Relaxed surfaces of Cu3As4Mg4 (P-42m)

Miller indices refer to the conventional cell with roughly a = 5.6 Å, c = 6.2 Å. A slab's termination, or an adsorbate's site, needn't be the most stable one. Unless it was free, the lattice is the bulk crystal's, which may come from another functional.

A (001) slab (8 As, 6 Cu and 8 Mg atoms), relaxed in RPBE:
22
Lattice="5.6524 0 0 0 5.6524 0 0 0 24.7094" pbc="T T F"
Mg 1.276 1.276 7.406
Mg 4.376 4.376 7.406
As 4.167 1.486 7.472
As 1.486 4.167 7.472
Cu 2.826 0 9.228
Cu 0 2.826 9.228
Cu 2.826 2.826 9.245
As 1.355 1.355 10.762
As 4.297 4.297 10.762
Mg 4.225 1.427 11.222
Mg 1.427 4.225 11.222
Mg 1.427 1.427 13.487
Mg 4.225 4.225 13.487
As 4.297 1.355 13.947
As 1.355 4.297 13.947
Cu 2.826 0 15.481
Cu 0 2.826 15.481
Cu 2.826 2.826 15.465
As 1.486 1.486 17.237
As 4.167 4.167 17.237
Mg 4.376 1.276 17.303
Mg 1.276 4.376 17.303

A (001) slab with H added as an adsorbate (8 As, 6 Cu, 1 H and 8 Mg atoms), relaxed in RPBE with the first 15 atoms held:
23
Lattice="5.6524 0 0 0 5.6524 0 0 0 24.7094" pbc="T T F"
Mg 1.276 1.276 6.156
As 4.167 1.486 6.222
As 1.486 4.167 6.222
Mg 4.376 4.376 6.156
Cu 2.826 0 7.978
Cu 0 2.826 7.978
Cu 2.826 2.826 7.995
As 1.355 1.355 9.512
As 4.297 4.297 9.512
Mg 4.225 1.427 9.972
Mg 1.427 4.225 9.972
Mg 1.427 1.427 12.237
Mg 4.225 4.225 12.237
As 4.297 1.355 12.697
As 1.355 4.297 12.697
Cu 2.75 0.096 14.204
Cu 0.096 2.75 14.204
Cu 2.78 2.78 14.248
As 4.295 4.295 15.765
Mg 4.437 1.319 15.987
Mg 1.319 4.437 15.987
As 1.553 1.553 16.181
H 3.795 3.795 17.155
